Relaxed point defects in SrPd5 (P6/mmm)

Each is one defect in a periodic cell, named by the atoms that it adds and removes. Nearby atoms may have rearranged, and its site needn't be the most stable one. Unless it was free, the lattice is the bulk crystal's, which may come from another functional.

One Sr vacancy (Pd40Sr7), relaxed in LDA:
47
Lattice="-2.6491 4.5883 8.6355 2.6491 -4.5883 8.6355 10.5963 0 0" pbc="T T T"
Sr 5.298 0 0
Pd 2.649 0.003 2.18
Pd 7.947 -0.003 2.18
Pd 2.665 -1.52 4.318
Pd 7.935 -1.536 4.344
Sr 0 0 4.267
Sr 5.298 0 4.318
Pd 2.661 1.536 4.344
Pd 7.932 1.52 4.318
Pd 1.323 -2.292 6.453
Pd 3.977 -2.296 6.455
Pd 6.612 -2.3 6.509
Pd 9.28 -2.298 6.509
Pd 2.648 -0.009 6.509
Pd 7.949 0.009 6.509
Pd -1.323 2.292 6.453
Pd 1.316 2.298 6.509
Pd 3.984 2.3 6.509
Pd 6.62 2.296 6.455
Pd 5.169 -3.134 8.635
Pd 10.725 -3.134 8.635
Pd 2.65 -1.679 8.635
Pd 7.947 -1.53 8.635
Sr 0 0 8.635
Sr 5.298 0 8.635
Pd 2.65 1.53 8.635
Pd 7.946 1.679 8.635
Pd -0.129 3.134 8.635
Pd 5.428 3.134 8.635
Pd 1.323 -2.292 10.818
Pd 3.977 -2.296 10.816
Pd 6.612 -2.3 10.762
Pd 9.28 -2.298 10.762
Pd 2.648 -0.009 10.762
Pd 7.949 0.009 10.762
Pd -1.323 2.292 10.818
Pd 1.316 2.298 10.762
Pd 3.984 2.3 10.762
Pd 6.62 2.296 10.816
Pd 7.935 -1.536 12.927
Pd 2.661 1.536 12.927
Pd 2.665 -1.52 12.953
Sr 0 0 13.004
Sr 5.298 0 12.953
Pd 7.932 1.52 12.953
Pd 2.649 0.003 15.091
Pd 7.947 -0.003 15.091

One Pd vacancy (Pd39Sr8), relaxed in LDA:
47
Lattice="-2.6491 4.5883 8.6355 2.6491 -4.5883 8.6355 10.5963 0 0" pbc="T T T"
Sr 5.298 0 0
Pd 2.64 -0.003 2.165
Pd 7.954 -0.003 2.154
Pd 2.642 -1.533 4.347
Pd 7.954 -1.525 4.318
Sr 0 0 4.318
Sr 5.298 0 4.319
Pd 2.632 1.519 4.318
Pd 7.966 1.54 4.302
Pd 1.339 -2.286 6.537
Pd 3.956 -2.289 6.523
Pd 6.61 -2.281 6.47
Pd 9.273 -2.287 6.482
Pd 2.644 -0.018 6.523
Pd 7.945 0.005 6.47
Pd -1.325 2.294 6.473
Pd 1.318 2.288 6.471
Pd 3.978 2.276 6.47
Pd 6.626 2.29 6.47
Sr 2.648 -4.482 8.635
Pd 5.347 -3.094 8.635
Pd 10.542 -3.09 8.635
Pd 7.938 -1.502 8.635
Sr 0.091 -0.054 8.635
Sr 5.197 -0.059 8.635
Pd 7.949 1.53 8.635
Pd 2.642 1.589 8.635
Pd -0.016 3.049 8.635
Pd 5.317 3.037 8.635
Pd 1.339 -2.286 10.734
Pd 3.956 -2.289 10.748
Pd 2.644 -0.018 10.748
Pd 6.61 -2.281 10.801
Pd 9.273 -2.287 10.789
Pd 7.945 0.005 10.801
Pd -1.325 2.294 10.798
Pd 1.318 2.288 10.8
Pd 3.978 2.276 10.801
Pd 6.626 2.29 10.801
Pd 2.642 -1.533 12.924
Pd 7.954 -1.525 12.953
Sr 0 0 12.953
Sr 5.298 0 12.952
Pd 2.632 1.519 12.953
Pd 7.966 1.54 12.969
Pd 2.64 -0.003 15.106
Pd 7.954 -0.003 15.117
